Relaxed point defects in ZnTi6N4 (Cmcm)

Each is one defect in a periodic cell, named by the atoms that it adds and removes. Nearby atoms may have rearranged, and its site needn't be the most stable one. Unless it was free, the lattice is the bulk crystal's, which may come from another functional.

One interstitial H atom (HN24Ti36Zn6), relaxed in r2SCAN with the lattice free:
67
Lattice="4.5921 -5.1013 0 4.5921 5.1013 0 9.1842 0 15.8632" pbc="T T T"
Ti 3.04 -0.012 -0.001
N 6.101 -3.704 0.622
N 4.572 1.397 0.622
N 7.632 1.397 0.623
Ti 4.572 -2.262 1.256
Ti 7.632 -2.263 1.25
Ti 6.1 2.84 1.256
N 3.04 -0.942 1.917
N 6.102 -0.942 1.918
N 9.163 -0.942 1.918
Ti 6.102 -4.745 2.337
Ti 4.571 0.357 2.337
Ti 7.632 0.358 2.338
Zn 7.632 -3.459 3.96
Ti 6.102 -1.434 3.96
Ti 9.162 -1.434 3.96
Zn 6.101 1.644 3.96
Zn 9.164 1.644 3.96
Ti 7.632 3.667 3.96
Ti 4.571 0.357 5.584
Ti 7.632 0.358 5.583
Ti 10.694 0.357 5.584
N 6.102 -0.942 6.003
N 9.163 -0.942 6.003
N 7.632 4.159 6.004
Ti 7.632 -2.263 6.67
Ti 10.693 -2.262 6.665
Ti 9.164 2.84 6.665
N 9.164 -3.704 7.298
N 7.632 1.397 7.298
N 10.693 1.397 7.298
Ti 6.099 -0.015 7.923
Ti 9.166 -0.015 7.923
Ti 12.224 -0.012 7.921
N 7.632 -1.427 8.539
N 10.692 -1.424 8.549
N 9.165 3.678 8.549
Ti 9.165 -2.865 9.184
Ti 7.632 2.248 9.168
Ti 10.692 2.237 9.184
N 10.692 -4.182 9.843
N 9.165 0.919 9.843
N 12.224 0.919 9.845
Ti 7.632 -0.387 10.243
Ti 10.699 -0.383 10.263
Ti 13.75 -0.383 10.263
Ti 10.649 -3.679 11.892
Zn 9.162 -1.664 11.892
Zn 12.224 -1.677 11.892
H 7.632 0.496 11.892
Ti 9.207 1.423 11.892
Ti 12.224 1.414 11.892
Zn 10.695 3.437 11.892
Ti 10.699 -0.383 13.521
Ti 13.75 -0.383 13.521
Ti 12.224 4.714 13.541
N 9.165 0.919 13.941
N 12.224 0.919 13.939
N 15.284 0.919 13.941
Ti 12.224 -2.853 14.616
Ti 10.692 2.237 14.6
Ti 13.757 2.237 14.6
N 10.692 -1.424 15.235
N 13.757 -1.424 15.235
N 12.224 3.674 15.245
Ti 15.283 -0.015 15.861
Ti 18.35 -0.015 15.861

O in place of one N atom (N39OTi60Zn10), relaxed in r2SCAN:
110
Lattice="-7.6417 -5.1027 0 7.6417 -5.1027 0 0 0 15.8533" pbc="T T T"
Ti -4.585 -5.105 0
Ti -1.527 -5.105 -0.001
Ti 1.527 -5.105 -0.001
Ti 4.585 -5.105 0
Ti 0 -0.001 0.001
N -1.528 -8.796 0.624
N 1.528 -8.796 0.624
N -3.056 -3.694 0.624
N 0 -3.694 0.622
N 3.056 -3.694 0.624
Ti -3.056 -7.358 1.258
Ti 0 -7.357 1.259
Ti 3.056 -7.358 1.258
Ti -1.529 -2.255 1.258
Ti 1.529 -2.255 1.258
N -4.585 -6.035 1.919
N -1.529 -6.035 1.918
N 1.529 -6.035 1.918
N 4.585 -6.035 1.919
N 0 -0.933 1.918
Ti -6.114 -4.735 2.336
Ti -3.057 -4.734 2.336
Ti 0 -4.734 2.334
Ti 3.057 -4.734 2.336
Ti 6.114 -4.735 2.336
Zn 0 -8.551 3.967
Ti -4.587 -6.524 3.964
Ti -1.528 -6.521 3.966
Ti 1.528 -6.521 3.966
Ti 4.587 -6.524 3.964
Zn -4.587 -3.45 3.962
Zn -1.526 -3.45 3.96
Zn 1.526 -3.45 3.96
Zn 4.587 -3.45 3.962
Ti 0 -1.419 3.962
Ti -6.115 -4.733 5.594
Ti -3.057 -4.736 5.584
Ti 0 -4.735 5.59
Ti 3.057 -4.736 5.584
Ti 6.115 -4.733 5.594
N -4.586 -6.034 6.007
N -1.529 -6.031 6.016
N 1.529 -6.031 6.016
N 4.586 -6.034 6.007
N 0 -0.929 6.01
Ti 0 -7.371 6.611
Ti -3.052 -7.36 6.676
Ti 3.052 -7.36 6.676
Ti -1.524 -2.254 6.67
Ti 1.524 -2.254 6.67
N -1.53 -8.793 7.309
N 1.53 -8.793 7.309
N -3.063 -3.681 7.299
N 0 -3.696 7.307
N 3.063 -3.681 7.299
Ti 0 -10.194 7.929
Ti -4.587 -5.107 7.926
Ti 4.587 -5.107 7.926
Ti -1.573 -5.044 7.903
Ti 1.573 -5.044 7.903
O 0 -6.509 8.54
N -3.035 -6.516 8.554
N 3.035 -6.516 8.554
N -1.528 -1.41 8.551
N 1.528 -1.41 8.551
Ti -1.574 -7.989 9.21
Ti 1.574 -7.989 9.21
Ti 0 -2.851 9.187
Ti -3.054 -2.844 9.186
Ti 3.054 -2.844 9.186
N 0 -9.26 9.846
N -4.581 -4.174 9.847
N -1.531 -4.166 9.844
N 1.531 -4.166 9.844
N 4.581 -4.174 9.847
Ti -6.119 -5.477 10.265
Ti -3.059 -5.469 10.259
Ti 0 -5.462 10.266
Ti 3.059 -5.469 10.259
Ti 6.119 -5.477 10.265
Ti 0 -8.783 11.89
Zn -4.584 -6.756 11.891
Zn -1.529 -6.756 11.882
Zn 1.529 -6.756 11.882
Zn 4.584 -6.756 11.891
Ti -4.583 -3.687 11.9
Ti -1.529 -3.683 11.888
Ti 1.529 -3.683 11.888
Ti 4.583 -3.687 11.9
Zn 0 -1.655 11.895
Ti -6.113 -5.474 13.519
Ti -3.054 -5.474 13.519
Ti 0 -5.475 13.512
Ti 3.054 -5.474 13.519
Ti 6.113 -5.474 13.519
N 0 -9.276 13.936
N -4.584 -4.174 13.939
N -1.527 -4.173 13.934
N 1.527 -4.173 13.934
N 4.584 -4.174 13.939
Ti -1.528 -7.953 14.596
Ti 1.528 -7.953 14.596
Ti -3.056 -2.85 14.597
Ti 0 -2.851 14.595
Ti 3.056 -2.85 14.597
N -3.057 -6.515 15.231
N 0 -6.515 15.228
N 3.057 -6.515 15.231
N -1.529 -1.412 15.23
N 1.529 -1.412 15.23

One interstitial He atom (HeN24Ti36Zn6), relaxed in r2SCAN with the lattice free:
67
Lattice="4.5986 -5.1062 0.0002 4.5986 5.1062 -0.0002 9.1973 -0.0007 15.8711" pbc="T T T"
N 6.127 -3.703 0.602
N 4.603 1.404 0.602
N 7.664 1.409 0.583
Ti 4.601 -2.252 1.237
Ti 7.664 -2.279 1.218
Ti 6.129 2.854 1.237
N 6.136 -0.952 1.906
N 9.192 -0.952 1.906
N 3.066 -0.932 1.9
Ti 7.664 0.382 2.239
Ti 6.13 -4.739 2.32
Ti 4.6 0.367 2.32
Zn 7.664 -3.444 3.952
Ti 5.994 -1.499 3.952
Ti 9.334 -1.499 3.952
He 7.664 -0.688 3.953
Zn 6.193 1.614 3.951
Zn 9.136 1.614 3.951
Ti 7.664 3.684 3.951
Ti 4.6 0.367 5.584
Ti 10.728 0.367 5.584
Ti 7.664 0.382 5.665
N 6.136 -0.952 5.998
N 9.193 -0.952 5.998
N 7.664 4.174 6.004
Ti 7.664 -2.28 6.687
Ti 10.727 -2.253 6.667
Ti 9.2 2.853 6.667
N 9.201 -3.703 7.302
N 7.664 1.408 7.321
N 10.726 1.403 7.302
Ti 6.119 -0.013 7.935
Ti 9.209 -0.013 7.935
Ti 12.263 -0.008 7.925
N 7.664 -1.419 8.553
N 10.73 -1.419 8.552
N 9.197 3.687 8.552
Ti 9.196 -2.864 9.185
Ti 7.664 2.246 9.182
Ti 10.731 2.242 9.184
N 10.731 -4.186 9.848
N 9.197 0.92 9.848
N 12.263 0.921 9.844
Ti 7.664 -0.38 10.268
Ti 10.731 -0.377 10.265
Ti 13.795 -0.377 10.265
Ti 10.73 -3.692 11.888
Zn 9.2 -1.669 11.888
Zn 12.263 -1.667 11.888
Ti 9.197 1.414 11.887
Ti 12.263 1.414 11.887
Zn 10.727 3.437 11.887
Ti 10.731 -0.377 13.51
Ti 13.795 -0.377 13.51
Ti 12.263 4.727 13.507
N 9.197 0.92 13.927
N 12.263 0.921 13.931
N 15.329 0.92 13.927
Ti 12.263 -2.86 14.593
Ti 10.731 2.242 14.591
Ti 13.795 2.242 14.591
N 10.731 -1.419 15.223
N 13.795 -1.419 15.223
N 12.263 3.687 15.222
Ti 9.209 -0.013 15.84
Ti 12.263 -0.008 15.85
Ti 15.317 -0.013 15.84

One interstitial C atom (CN40Ti60Zn10), relaxed in r2SCAN with the lattice free:
111
Lattice="7.6436 -5.0938 0 7.6436 5.0938 0 0 0 16.0045" pbc="T T T"
Ti 6.123 0.004 0.015
Ti 9.173 0.001 0.014
Ti 12.223 0.004 0.015
Ti 3.088 0.01 0.074
Ti 15.258 0.01 0.074
N 6.102 -3.673 0.65
N 4.601 1.421 0.65
N 7.643 1.41 0.648
N 10.704 1.41 0.648
N 9.173 -3.674 0.67
Ti 4.592 -2.241 1.289
Ti 7.645 -2.242 1.291
Ti 10.701 -2.242 1.291
Ti 9.173 2.838 1.327
Ti 6.111 2.853 1.289
N 6.118 -0.919 1.946
N 9.173 -0.922 1.944
N 12.228 -0.919 1.946
N 3.063 -0.922 1.966
N 7.639 4.171 1.966
Ti 1.53 0.38 2.386
Ti 4.594 0.38 2.374
Ti 7.647 0.375 2.364
Ti 10.7 0.375 2.364
Ti 13.753 0.38 2.374
Zn 7.637 -3.43 4.002
Ti 3.062 -1.41 4.002
Ti 6.12 -1.406 4.002
Ti 9.173 -1.406 4.002
Ti 12.227 -1.406 4.002
Zn 3.066 1.663 4.002
Zn 6.118 1.657 4.002
Zn 9.173 1.652 4.002
Zn 12.228 1.657 4.002
Ti 7.641 3.684 4.002
Ti 1.53 0.38 5.618
Ti 4.594 0.38 5.631
Ti 7.647 0.375 5.64
Ti 10.7 0.375 5.64
Ti 13.753 0.38 5.631
N 3.063 -0.922 6.038
N 7.639 4.171 6.038
N 6.118 -0.919 6.059
N 9.173 -0.922 6.06
N 12.228 -0.919 6.059
Ti 4.592 -2.241 6.716
Ti 7.645 -2.242 6.714
Ti 10.701 -2.242 6.714
Ti 9.173 2.838 6.678
Ti 6.111 2.853 6.716
N 9.173 -3.674 7.334
N 6.102 -3.673 7.354
N 4.601 1.421 7.354
N 7.643 1.41 7.356
N 10.704 1.41 7.356
Ti 3.088 0.01 7.93
Ti 15.258 0.01 7.93
Ti 6.123 0.004 7.99
Ti 9.173 0.001 7.991
Ti 12.223 0.004 7.99
N 9.173 3.65 8.496
N 4.585 -1.394 8.606
N 7.641 -1.397 8.611
N 10.706 -1.397 8.611
N 6.118 3.7 8.606
Ti 6.111 -2.836 9.244
Ti 9.173 -2.801 9.207
Ti 4.592 2.258 9.244
Ti 7.659 2.255 9.232
Ti 10.688 2.255 9.232
N 7.615 -4.137 9.866
N 9.173 0.938 9.92
N 3.088 0.957 9.866
N 6.131 0.952 9.93
N 12.215 0.952 9.93
Ti 1.53 -0.296 10.112
Ti 4.623 -0.361 10.33
Ti 7.651 -0.362 10.347
Ti 10.695 -0.362 10.347
Ti 13.723 -0.361 10.33
Ti 7.678 -3.778 12.004
Zn 6.161 -1.656 12.004
Zn 9.173 -1.68 12.004
Zn 12.186 -1.656 12.004
Zn 2.992 -1.577 12.004
C 1.53 -0.063 12.004
Ti 3.025 1.315 12.004
Ti 9.173 1.37 12.004
Ti 6.182 1.467 12.004
Ti 12.164 1.467 12.004
Zn 7.711 3.517 12.004
Ti 4.623 -0.361 13.678
Ti 7.651 -0.362 13.662
Ti 10.695 -0.362 13.662
Ti 13.723 -0.361 13.678
Ti 1.53 -0.296 13.897
N 7.615 -4.137 14.143
N 9.173 0.938 14.089
N 3.088 0.957 14.143
N 6.131 0.952 14.079
N 12.215 0.952 14.079
Ti 6.111 -2.836 14.765
Ti 9.173 -2.801 14.802
Ti 4.592 2.258 14.765
Ti 7.659 2.255 14.776
Ti 10.688 2.255 14.776
N 4.585 -1.394 15.403
N 7.641 -1.397 15.398
N 10.706 -1.397 15.398
N 6.118 3.7 15.403
N 9.173 3.65 15.513

One interstitial O atom (N40OTi60Zn10), relaxed in r2SCAN with the lattice free:
111
Lattice="7.6469 -5.107 0 7.6469 5.107 0 0 0 15.9289" pbc="T T T"
Ti 0.002 -0.002 0.03
Ti 3.06 -0.002 0.03
Ti 6.119 -0.004 0.005
Ti 9.178 -0.001 0
Ti 12.236 -0.004 0.005
N 6.115 -3.696 0.636
N 9.178 -3.698 0.644
N 4.593 1.411 0.636
N 7.647 1.404 0.626
N 10.709 1.404 0.626
Ti 4.589 -2.258 1.267
Ti 7.646 -2.256 1.273
Ti 10.709 -2.256 1.273
Ti 6.119 2.849 1.267
Ti 9.178 2.842 1.278
N 3.063 -0.934 1.937
N 6.118 -0.933 1.927
N 9.178 -0.931 1.925
N 12.237 -0.933 1.927
N 7.645 4.173 1.937
Ti 4.591 0.367 2.349
Ti 7.649 0.367 2.342
Ti 10.707 0.367 2.342
Ti 13.764 0.367 2.349
Ti 1.531 0.369 2.358
Zn 7.643 -3.448 3.976
Ti 3.06 -1.429 3.976
Ti 6.12 -1.42 3.976
Ti 9.178 -1.421 3.976
Ti 12.235 -1.42 3.976
Zn 9.178 1.646 3.976
Zn 3.065 1.659 3.976
Zn 6.119 1.653 3.976
Zn 12.236 1.653 3.976
Ti 7.649 3.678 3.976
Ti 1.531 0.369 5.594
Ti 4.591 0.367 5.603
Ti 7.649 0.367 5.609
Ti 10.707 0.367 5.609
Ti 13.764 0.367 5.603
N 3.063 -0.934 6.014
N 6.118 -0.933 6.025
N 9.178 -0.931 6.027
N 12.237 -0.933 6.025
N 7.645 4.173 6.014
Ti 4.589 -2.258 6.685
Ti 7.646 -2.256 6.678
Ti 10.709 -2.256 6.678
Ti 6.119 2.849 6.685
Ti 9.178 2.842 6.674
N 6.115 -3.696 7.316
N 9.178 -3.698 7.307
N 4.593 1.411 7.316
N 7.647 1.404 7.326
N 10.709 1.404 7.326
Ti 0.002 -0.002 7.922
Ti 3.06 -0.002 7.922
Ti 6.119 -0.004 7.946
Ti 12.236 -0.004 7.946
Ti 9.178 -0.001 7.952
N 9.178 3.669 8.519
N 4.587 -1.414 8.565
N 7.643 -1.413 8.569
N 10.712 -1.413 8.569
N 6.122 3.693 8.565
Ti 6.115 -2.857 9.202
Ti 9.178 -2.836 9.164
Ti 4.593 2.25 9.202
Ti 7.65 2.246 9.213
Ti 10.705 2.246 9.213
N 7.647 -4.155 9.835
N 3.061 0.952 9.835
N 6.123 0.927 9.869
N 9.178 0.927 9.875
N 12.233 0.927 9.869
Ti 1.531 -0.39 10.209
Ti 4.585 -0.368 10.273
Ti 7.649 -0.376 10.294
Ti 10.706 -0.376 10.294
Ti 13.77 -0.368 10.273
Ti 7.59 -3.665 11.94
Zn 3.128 -1.699 11.94
Zn 6.08 -1.622 11.94
Zn 9.178 -1.641 11.94
Zn 12.276 -1.622 11.94
O 1.531 0.445 11.94
Ti 3.118 1.442 11.94
Ti 6.121 1.384 11.94
Ti 9.178 1.425 11.94
Ti 12.234 1.384 11.94
Zn 7.58 3.408 11.94
Ti 4.585 -0.368 13.607
Ti 7.649 -0.376 13.586
Ti 10.706 -0.376 13.586
Ti 13.77 -0.368 13.607
Ti 1.531 -0.39 13.672
N 7.647 -4.155 14.045
N 6.123 0.927 14.012
N 9.178 0.927 14.005
N 12.233 0.927 14.012
N 3.061 0.952 14.045
Ti 6.115 -2.857 14.679
Ti 9.178 -2.836 14.716
Ti 4.593 2.25 14.679
Ti 7.65 2.246 14.668
Ti 10.705 2.246 14.668
N 4.587 -1.414 15.315
N 7.643 -1.413 15.311
N 10.712 -1.413 15.311
N 6.122 3.693 15.315
N 9.178 3.669 15.362

One interstitial B atom (BN40Ti60Zn10), relaxed in r2SCAN with the lattice free:
111
Lattice="7.6342 -5.1003 0 7.6342 5.1003 0 0 -0.0001 16.0324" pbc="T T T"
Ti 6.114 -0.004 0.011
Ti 9.162 -0.005 0.009
Ti 12.211 -0.004 0.011
Ti 3.086 0.007 0.084
Ti 15.239 0.007 0.084
N 6.094 -3.682 0.649
N 4.596 1.418 0.649
N 7.633 1.404 0.647
N 10.691 1.404 0.647
N 9.162 -3.682 0.675
Ti 4.587 -2.252 1.289
Ti 7.636 -2.253 1.287
Ti 10.689 -2.253 1.287
Ti 6.103 2.849 1.289
Ti 9.162 2.83 1.325
N 6.111 -0.928 1.944
N 9.162 -0.93 1.941
N 12.213 -0.928 1.944
N 3.059 -0.932 1.969
N 7.631 4.169 1.969
Ti 1.528 0.373 2.389
Ti 4.59 0.373 2.374
Ti 7.637 0.369 2.362
Ti 10.688 0.369 2.362
Ti 13.735 0.373 2.374
Zn 7.627 -3.439 4.002
Ti 3.061 -1.419 4.002
Ti 6.111 -1.414 4.002
Ti 9.162 -1.412 4.002
Ti 12.213 -1.414 4.002
Zn 9.162 1.646 4.002
Zn 3.063 1.661 4.002
Zn 6.112 1.652 4.002
Zn 12.213 1.652 4.002
Ti 7.629 3.681 4.002
Ti 1.528 0.373 5.615
Ti 4.59 0.373 5.629
Ti 7.637 0.369 5.641
Ti 10.688 0.369 5.641
Ti 13.735 0.373 5.629
N 3.059 -0.932 6.034
N 7.631 4.169 6.034
N 6.111 -0.928 6.059
N 9.162 -0.93 6.062
N 12.213 -0.928 6.059
Ti 4.587 -2.252 6.715
Ti 7.636 -2.253 6.716
Ti 10.689 -2.253 6.716
Ti 6.103 2.849 6.715
Ti 9.162 2.83 6.678
N 9.162 -3.682 7.328
N 6.094 -3.682 7.355
N 4.596 1.418 7.355
N 7.633 1.404 7.357
N 10.692 1.404 7.357
Ti 3.086 0.007 7.919
Ti 15.239 0.007 7.919
Ti 6.114 -0.004 7.992
Ti 9.162 -0.005 7.995
Ti 12.211 -0.004 7.992
N 9.162 3.632 8.487
N 4.577 -1.402 8.605
N 7.631 -1.401 8.617
N 10.694 -1.401 8.617
N 6.114 3.698 8.605
Ti 6.104 -2.843 9.244
Ti 9.162 -2.806 9.207
Ti 7.64 2.245 9.231
Ti 10.685 2.245 9.231
Ti 4.586 2.258 9.244
N 7.608 -4.136 9.864
N 6.114 0.943 9.933
N 9.162 0.938 9.93
N 12.211 0.943 9.933
N 3.082 0.964 9.864
Ti 1.528 -0.296 10.066
Ti 4.597 -0.363 10.327
Ti 13.728 -0.363 10.327
Ti 7.636 -0.366 10.354
Ti 10.688 -0.366 10.354
Ti 7.678 -3.763 12.018
Zn 6.135 -1.655 12.018
Zn 9.162 -1.661 12.018
Zn 12.189 -1.655 12.018
Zn 3.036 -1.612 12.018
B 1.528 -0.217 12.018
Ti 3.013 1.338 12.018
Ti 6.142 1.435 12.018
Ti 9.162 1.383 12.018
Ti 12.182 1.435 12.018
Zn 7.654 3.488 12.018
Ti 4.597 -0.363 13.709
Ti 7.636 -0.366 13.681
Ti 10.688 -0.366 13.681
Ti 13.728 -0.363 13.709
Ti 1.528 -0.296 13.97
N 6.114 0.943 14.103
N 9.162 0.938 14.106
N 12.211 0.943 14.103
N 7.608 -4.137 14.172
N 3.082 0.964 14.172
Ti 6.105 -2.843 14.792
Ti 9.162 -2.806 14.829
Ti 7.64 2.245 14.805
Ti 10.685 2.245 14.805
Ti 4.586 2.258 14.792
N 4.577 -1.402 15.431
N 7.631 -1.401 15.419
N 10.694 -1.401 15.419
N 6.114 3.698 15.431
N 9.162 3.632 15.548
